Relaxed structures from a DFT study of one K atom on free-standing monolayer 1H-WS2 with two S vacancies, one in each face and as close as they can be

They can include metastable forms and reference structures, such as a clean host or a free molecule. Learned potentials proposed many of the starting structures, and made any amorphous part.

A slab (KS52W27, net moment 1 μB), relaxed in r2SCAN+rVV10:
80
Lattice="14.2655 8.2362 0 -14.2655 8.2362 0 0 0 17" pbc="T T F"
S -4.743 2.739 6.082
S -1.552 2.686 6.06
S 1.525 2.654 6.07
S 4.731 2.732 6.083
S -6.347 5.493 6.082
S -3.169 5.476 6.079
S -0.004 5.483 6.074
S 3.159 5.461 6.081
S 6.345 5.489 6.084
S 9.543 5.509 6.084
S -11.23 8.239 6.078
S -7.968 8.242 6.081
S -4.765 8.241 6.084
S -1.59 8.237 6.079
S 1.588 8.231 6.08
S 4.763 8.23 6.085
S 7.964 8.24 6.083
S 11.219 8.258 6.083
S -6.344 10.986 6.083
S -3.156 11.003 6.078
S 0 10.986 6.076
S 3.161 10.989 6.077
S 6.342 10.979 6.082
S 4.735 13.733 6.077
S -1.518 13.796 6.073
S 1.542 13.773 6.058
W 1.358 0.835 7.622
W -1.386 0.906 7.617
W -3.155 3.639 7.64
W -0.012 3.637 7.633
W 3.138 3.62 7.641
W -6.337 3.659 7.642
W 6.33 3.655 7.643
W -7.946 6.409 7.64
W -4.755 6.403 7.642
W -1.587 6.399 7.639
W 1.581 6.393 7.64
W 4.75 6.392 7.643
W 7.946 6.41 7.642
W -9.573 9.147 7.64
W 6.359 9.147 7.643
W -6.362 9.152 7.642
W -3.171 9.164 7.641
W 0 9.152 7.639
W 3.171 9.154 7.641
W 9.563 9.155 7.641
W -4.744 11.909 7.64
W -1.561 11.925 7.636
W 1.571 11.914 7.635
W 4.747 11.9 7.639
W 3.121 14.646 7.63
W -3.107 14.669 7.632
W 0.049 14.78 7.61
S 1.516 2.644 9.195
S -4.742 2.74 9.201
S -1.544 2.674 9.203
S 4.73 2.732 9.199
S -6.349 5.494 9.2
S -3.167 5.475 9.202
S -0.004 5.478 9.2
S 3.156 5.461 9.201
S 6.346 5.489 9.201
S -11.244 8.237 9.185
S -7.969 8.24 9.2
S -4.764 8.242 9.199
S -1.589 8.237 9.2
S 1.586 8.231 9.2
S 4.761 8.231 9.2
S 7.965 8.239 9.202
S 11.237 8.26 9.182
S -6.341 10.986 9.2
S -3.153 11.005 9.2
S 0.001 10.988 9.197
S 3.158 10.993 9.2
S 6.34 10.981 9.201
S -4.716 13.747 9.193
S 4.728 13.736 9.195
S -1.503 13.809 9.184
S 1.531 13.787 9.196
K -0.02 16.441 10.942

A slab (KS52W27, net moment 1 μB), relaxed in r2SCAN+rVV10:
80
Lattice="14.2655 8.2362 0 -14.2655 8.2362 0 0 0 17" pbc="T T F"
S 1.522 2.635 5.713
S -4.743 2.742 5.714
S -1.55 2.678 5.701
S 4.73 2.731 5.712
S -6.343 5.494 5.713
S -3.164 5.475 5.712
S -0.002 5.474 5.711
S 3.154 5.458 5.711
S 6.342 5.49 5.712
S 9.55 5.514 5.725
S -11.224 8.238 5.714
S -7.963 8.239 5.711
S -4.758 8.241 5.716
S -1.587 8.237 5.714
S 1.586 8.233 5.713
S 4.758 8.232 5.716
S 7.957 8.243 5.713
S 11.221 8.268 5.733
S -6.34 10.984 5.712
S -3.149 11.006 5.713
S 0.003 10.994 5.714
S 3.159 10.995 5.712
S 6.34 10.98 5.714
S 4.739 13.734 5.711
S -1.495 13.819 5.732
S 1.544 13.791 5.702
W 1.378 0.799 7.27
W -1.394 0.911 7.277
W -3.153 3.639 7.274
W -0.012 3.629 7.273
W 3.137 3.616 7.271
W -6.337 3.661 7.274
W 6.33 3.655 7.271
W -7.94 6.409 7.272
W -4.752 6.403 7.274
W -1.584 6.398 7.274
W 1.58 6.392 7.272
W 4.745 6.391 7.272
W 7.936 6.415 7.271
W 11.162 6.444 7.275
W -9.567 9.145 7.271
W 6.353 9.148 7.276
W -6.359 9.15 7.272
W -3.167 9.164 7.276
W 0.002 9.154 7.274
W 3.169 9.157 7.274
W 9.551 9.16 7.275
W -4.743 11.902 7.271
W -1.558 11.927 7.275
W 1.575 11.922 7.274
W 4.748 11.903 7.274
W 3.135 14.648 7.273
W 0.089 14.808 7.277
S 1.523 2.635 8.829
S -4.745 2.746 8.834
S -1.548 2.685 8.847
S 4.73 2.731 8.829
S -9.526 5.5 8.834
S -6.345 5.495 8.833
S -3.164 5.476 8.835
S 0 5.474 8.834
S 3.154 5.456 8.832
S 6.339 5.487 8.829
S 9.534 5.504 8.817
S -11.224 8.239 8.828
S -7.964 8.24 8.832
S -4.761 8.24 8.831
S -1.585 8.235 8.834
S 1.586 8.231 8.833
S 4.756 8.229 8.831
S 7.956 8.241 8.837
S 11.218 8.281 8.82
S -6.344 10.982 8.829
S -3.151 11.006 8.836
S 0.006 10.99 8.834
S 3.16 10.995 8.835
S 6.339 10.983 8.834
S -1.486 13.81 8.821
S 1.55 13.789 8.846
K 11.127 6.425 11.299

A slab (KS52W27, net moment 1 μB), relaxed in r2SCAN+rVV10:
80
Lattice="14.2655 8.2362 0 -14.2655 8.2362 0 0 0 17" pbc="T T F"
S -4.735 2.735 5.703
S -1.533 2.674 5.69
S 1.532 2.653 5.695
S -6.347 5.493 5.696
S -3.16 5.471 5.697
S 0.006 5.481 5.695
S 3.165 5.462 5.697
S 6.351 5.486 5.699
S -11.237 8.245 5.704
S -7.968 8.238 5.696
S -4.761 8.235 5.699
S -1.584 8.233 5.697
S 1.594 8.232 5.696
S 4.768 8.231 5.7
S 7.972 8.235 5.7
S 11.244 8.25 5.717
S -9.531 10.967 5.698
S -6.34 10.98 5.697
S -3.153 10.996 5.695
S 0.004 10.985 5.695
S 3.16 10.994 5.693
S 6.341 10.979 5.696
S -4.716 13.737 5.701
S 4.726 13.738 5.697
S -1.509 13.789 5.698
S 1.528 13.786 5.69
W 1.363 0.848 7.257
W -1.356 0.9 7.26
W -3.143 3.638 7.257
W 0.004 3.643 7.26
W 3.146 3.623 7.258
W -6.342 3.662 7.254
W -7.947 6.409 7.256
W -4.752 6.398 7.258
W -1.578 6.397 7.259
W 1.59 6.395 7.258
W 4.756 6.392 7.258
W 7.952 6.403 7.259
W -9.571 9.145 7.256
W -6.36 9.146 7.256
W 6.364 9.146 7.258
W 9.57 9.146 7.257
W -3.168 9.158 7.257
W 0.005 9.15 7.257
W 3.176 9.157 7.257
W -7.932 11.887 7.257
W -4.742 11.9 7.258
W -1.56 11.916 7.256
W 1.572 11.917 7.255
W 4.746 11.902 7.256
W -3.101 14.646 7.257
W 3.115 14.652 7.255
W 0.029 14.779 7.256
S -4.749 2.744 8.803
S -1.525 2.68 8.828
S 1.537 2.652 8.822
S -6.35 5.495 8.815
S -3.16 5.475 8.82
S 0.008 5.485 8.822
S 3.166 5.463 8.819
S 6.35 5.484 8.816
S -11.236 8.243 8.809
S -7.968 8.238 8.816
S -4.762 8.237 8.814
S -1.583 8.235 8.817
S 1.594 8.234 8.817
S 4.766 8.231 8.815
S 7.969 8.234 8.819
S 11.243 8.238 8.8
S -9.53 10.965 8.816
S -6.34 10.978 8.816
S -3.152 10.995 8.818
S 0.005 10.985 8.817
S 3.159 10.995 8.818
S 6.338 10.982 8.815
S -4.717 13.734 8.814
S 4.725 13.738 8.813
S -1.506 13.786 8.814
S 1.528 13.786 8.82
K 11.039 10.032 11.31

A slab (KS52W27, net moment 1 μB), relaxed in r2SCAN+rVV10:
80
Lattice="14.2655 8.2362 0 -14.2655 8.2362 0 0 0 17" pbc="T T F"
S -1.563 2.713 6.054
S 1.52 2.659 6.075
S -4.749 2.766 6.076
S 4.73 2.754 6.082
S -9.523 5.517 6.073
S -6.345 5.519 6.078
S -3.17 5.503 6.075
S -0.005 5.499 6.074
S 3.155 5.476 6.08
S 6.343 5.51 6.081
S 9.543 5.534 6.081
S 4.758 8.249 6.082
S -11.216 8.256 6.072
S -7.963 8.266 6.08
S -4.761 8.269 6.082
S -1.588 8.262 6.079
S 1.585 8.253 6.079
S 7.956 8.263 6.078
S 11.201 8.284 6.074
S -6.342 11.01 6.082
S -3.15 11.033 6.078
S 0.001 11.015 6.077
S 3.16 11.012 6.076
S 6.34 11.001 6.078
S -1.508 13.837 6.077
S 1.55 13.801 6.054
W 1.381 0.805 7.621
W -1.42 0.926 7.61
W -0.02 3.649 7.629
W 3.135 3.635 7.639
W -6.339 3.684 7.638
W -3.16 3.665 7.635
W 6.33 3.678 7.641
W -11.129 6.429 7.63
W -7.942 6.432 7.638
W -4.754 6.429 7.639
W -1.587 6.422 7.637
W 1.578 6.412 7.638
W 4.746 6.411 7.641
W 7.943 6.433 7.638
W 11.154 6.466 7.628
W -9.567 9.168 7.639
W -6.359 9.177 7.64
W -3.168 9.192 7.64
W 0 9.177 7.639
W 3.169 9.176 7.639
W 6.354 9.168 7.639
W 9.553 9.182 7.635
W -4.742 11.935 7.639
W 1.574 11.94 7.635
W 4.748 11.922 7.637
W -1.557 11.958 7.636
W 0.084 14.826 7.612
S 1.511 2.648 9.187
S -1.555 2.697 9.197
S -4.747 2.766 9.196
S 4.73 2.754 9.198
S -9.528 5.519 9.196
S -6.346 5.518 9.198
S -3.168 5.5 9.199
S -0.006 5.492 9.195
S 3.152 5.477 9.199
S 6.345 5.512 9.198
S 9.549 5.538 9.19
S -11.229 8.252 9.19
S -7.963 8.263 9.199
S -4.76 8.268 9.197
S -1.587 8.26 9.198
S 1.584 8.252 9.198
S 4.758 8.25 9.197
S 7.959 8.263 9.198
S 11.22 8.288 9.179
S -6.34 11.011 9.199
S -3.149 11.035 9.198
S 0.001 11.016 9.197
S 3.159 11.014 9.199
S 6.339 11.002 9.198
S 1.542 13.815 9.199
S -1.496 13.852 9.178
K 14.23 8.244 10.946
